Relaxed surfaces of CdAlClBr3 (P-1)

Miller indices refer to the conventional cell with roughly a = 6.7 Å, b = 6.7 Å, c = 9.6 Å, alpha = 83.0°, beta = 103.5°, gamma = 120.2°. A slab's termination, or an adsorbate's site, needn't be the most stable one. Unless it was free, the lattice is the bulk crystal's, which may come from another functional.

A (001) slab (4 Al, 12 Br, 4 Cd and 4 Cl atoms), relaxed in r2SCAN+rVV10:
24
Lattice="6.6607 0 0 -3.3429 5.7578 0 0 0 29.7935" pbc="T T F"
Br 1.044 1.966 7.129
Br -2.166 3.887 7.135
Br 1.1 5.705 7.145
Al -0.007 3.848 8.004
Cd 0.01 0.009 8.879
Cl -0.009 3.835 10.113
Cl 3.327 1.932 10.265
Cd 3.296 5.749 11.496
Al 3.326 1.915 12.374
Br 2.225 0.043 13.209
Br 5.488 1.879 13.237
Br 2.269 3.794 13.253
Br -0.088 3.902 16.541
Br 0.036 0.059 16.557
Br 3.3 1.895 16.585
Al 2.198 0.023 17.42
Cd -1.114 1.947 18.298
Cl 2.197 0.006 19.529
Cl 2.19 3.861 19.681
Cd 5.514 1.93 20.914
Al 2.188 3.848 21.79
Br 1.082 1.991 22.648
Br 4.347 3.809 22.659
Br 1.138 5.731 22.664

A (-112) slab (6 Al, 18 Br, 6 Cd and 6 Cl atoms), relaxed in r2SCAN+rVV10:
36
Lattice="6.6453 0 0 1.118 13.3703 0 0 0 26.6861" pbc="T T F"
Br 3.183 2.901 7.267
Cl 4.455 6.394 8.081
Br 6.544 1.589 8.342
Br 5.485 9.917 8.624
Al 4.399 2.114 9.08
Cd 1.221 3.916 9.055
Al 4.456 8.057 9.388
Br 3.385 0.151 9.785
Br 2.243 8.625 9.975
Cd 1.033 6.216 10.285
Cl 4.437 3.558 10.622
Br 1.13 12.161 11.249
Br 5.455 7.35 11.415
Cl 1.158 2.4 11.998
Cd 4.422 0.029 12.415
Br 4.381 10.846 12.561
Br 2.186 5.843 12.88
Al 2.204 11.391 13.161
Al 1.133 3.883 13.525
Br 1.151 9.431 13.806
Br 5.601 4.428 14.125
Cd 4.443 1.875 14.271
Cl 2.179 12.874 14.688
Br 4.527 7.924 15.271
Br 2.206 3.113 15.437
Cl 5.545 11.716 16.064
Cd 2.304 9.059 16.401
Br 1.094 6.649 16.711
Br 5.479 1.753 16.901
Al 5.526 7.217 17.298
Cd 2.116 11.359 17.631
Al 5.583 13.161 17.606
Br 4.497 5.358 18.062
Br 2.32 0.315 18.344
Cl 5.527 8.88 18.605
Br 6.799 12.374 19.419

A (101) slab (6 Al, 18 Br, 6 Cd and 6 Cl atoms), relaxed in r2SCAN+rVV10:
36
Lattice="6.6607 0 0 2.1816 12.0842 0 0 0 27.0056" pbc="T T F"
Br 6.762 9.681 7.24
Cl 3.348 1.195 7.659
Br 2.283 4.746 7.887
Br 3.396 8.504 8.458
Al 3.314 2.964 8.817
Cd 2.068 10.878 8.909
Al 5.54 9.111 9.128
Br 5.513 3.598 9.392
Cd 6.702 1.216 9.879
Br 6.568 7.243 10.049
Cl 5.515 10.715 10.503
Br 2.296 2.42 10.883
Br 3.278 6.084 11.653
Cl 2.16 9.714 12.007
Br 5.595 1.137 12.525
Cd 5.538 7.406 12.672
Br 6.694 4.876 13.084
Al 2.179 11.347 13.373
Al 2.209 5.488 13.633
Br 4.354 11.959 13.922
Cd 5.511 9.428 14.333
Br 3.273 3.613 14.48
Cl 2.228 7.12 14.998
Br 7.771 10.751 15.352
Br 6.572 2.33 16.123
Cl 5.534 6.119 16.503
Br 4.481 9.591 16.956
Cd 2.165 3.534 17.127
Br 3.355 1.153 17.614
Al 5.509 7.723 17.878
Cd 2.32 5.956 18.097
Al 5.553 1.786 18.189
Br 7.653 8.33 18.547
Br 6.584 0.004 19.118
Cl 5.519 3.555 19.347
Br 4.287 7.153 19.766

A (01-1) slab (6 Al, 18 Br, 6 Cd and 6 Cl atoms), relaxed in r2SCAN+rVV10:
36
Lattice="6.6579 0 0 1.0666 10.9583 0 0 0 27.4834" pbc="T T F"
Br 3.36 6.448 7.005
Cl 4.422 9.982 7.324
Br 4.578 2.63 7.359
Al 4.388 8.062 8.208
Br 1.204 3.641 8.739
Br 6.586 7.349 8.684
Cd 6.541 1.225 8.831
Al 3.352 2.945 9.3
Cd 1.139 9.653 9.456
Br 3.351 8.286 10.324
Cl 3.312 1.165 10.442
Br 4.4 4.63 10.51
Cl 6.632 1.963 12.099
Br 6.619 9.399 12.074
Br 1.082 5.632 12.235
Cd 3.331 4.155 13.071
Al 6.628 0.149 13.207
Br 3.207 10.411 13.671
Br 4.486 6.613 13.813
Al 6.657 5.917 14.276
Cd 3.296 1.911 14.413
Br 5.545 0.433 15.248
Cl 6.653 4.102 15.384
Br 1.075 7.625 15.409
Br 2.227 1.435 16.973
Cl 3.315 4.901 17.042
Br 4.342 8.738 17.159
Cd 6.554 7.37 18.027
Al 3.275 3.121 18.183
Br 5.423 2.424 18.745
Cd 6.744 4.84 18.653
Br 1.108 9.675 18.799
Al 3.305 8.961 19.275
Br 2.049 3.435 20.125
Cl 3.271 7.042 20.16
Br 4.334 10.576 20.478

A (001) slab (6 Al, 18 Br, 6 Cd and 6 Cl atoms), relaxed in r2SCAN+rVV10 with the first 12 atoms held:
36
Lattice="6.6607 0 0 -3.3429 5.7578 0 0 0 39.11" pbc="T T F"
Br 0.042 0.057 16.52
Br -0.092 3.909 16.506
Br 3.29 1.891 16.555
Al 2.195 0.022 17.385
Cd -1.117 1.946 18.245
Cl 2.196 0.003 19.486
Cl 2.192 3.874 19.624
Cd 5.505 1.931 20.865
Al 2.193 3.855 21.725
Br 1.098 1.986 22.555
Br 4.346 3.82 22.589
Br 1.137 5.725 22.604
Br 1.044 1.966 7.129
Br -2.166 3.887 7.135
Br 1.1 5.705 7.145
Al -0.007 3.848 8.004
Cd 0.01 0.009 8.879
Cl -0.009 3.835 10.113
Cl 3.327 1.932 10.265
Cd 3.296 5.749 11.496
Al 3.326 1.915 12.374
Br 2.225 0.043 13.209
Br 5.488 1.879 13.237
Br 2.269 3.794 13.253
Br 2.119 0.083 25.857
Br -1.1 1.997 25.873
Br 2.164 3.834 25.901
Al 1.062 1.961 26.736
Cd -2.251 3.885 27.614
Cl 1.061 1.945 28.845
Cl 4.397 0.042 28.997
Cd 4.378 3.868 30.231
Al 4.395 0.028 31.106
Br 3.344 1.911 31.981
Br -0.055 3.929 31.965
Br 3.211 5.748 31.975
